Relaxed crystal structures

Sc6Co2Si (Immm), relaxed in r2SCAN:
{"group": "Immm", "cell": {"a": 8.692, "b": 8.708, "c": 9.04}, "sites": [["Sc", "8l", 0, 0.3001, 0.2386], ["Sc", "8m", 0.1922, 0, 0.1738], ["Sc", "8n", 0.2771, 0.3183, 0], ["Co", "4g", 0, 0.1626, 0], ["Co", "4i", 0, 0, 0.3798], ["Si", "2b", 0, 0.5, 0.5], ["Si", "2d", 0.5, 0, 0.5]]}

Sc6Co2Si (P-62m), relaxed in r2SCAN:
{"group": "P-62m", "cell": {"a": 7.259, "c": 3.86}, "sites": [["Sc", "3f", 0.2676, 0, 0], ["Sc", "3g", 0.5963, 0, 0.5], ["Co", "2c", "1/3", "2/3", 0], ["Si", "1b", 0, 0, 0.5]]}
